Relaxed crystal structures

Be2NH (R-3m), relaxed in r2SCAN:
{"group": "R-3m", "cell": {"a": 2.721, "c": 13.06}, "sites": [["H", "3a", 0, 0, 0], ["N", "3b", 0, 0, 0.5], ["Be", "6c", 0, 0, 0.1096]]}

Be3CH2 (P-62m), relaxed in r2SCAN:
{"group": "P-62m", "cell": {"a": 4.271, "c": 2.693}, "sites": [["C", "1a", 0, 0, 0], ["Be", "3g", 0.2766, 0, 0.5], ["H", "2d", "1/3", "2/3", 0.5]]}

Be2H2O (I-4m2), relaxed in r2SCAN:
{"group": "I-4m2", "cell": {"a": 2.599, "c": 11.788}, "sites": [["O", "2a", 0, 0, 0], ["Be", "4f", 0, 0.5, 0.0806], ["H", "4e", 0, 0, 0.3528]]}
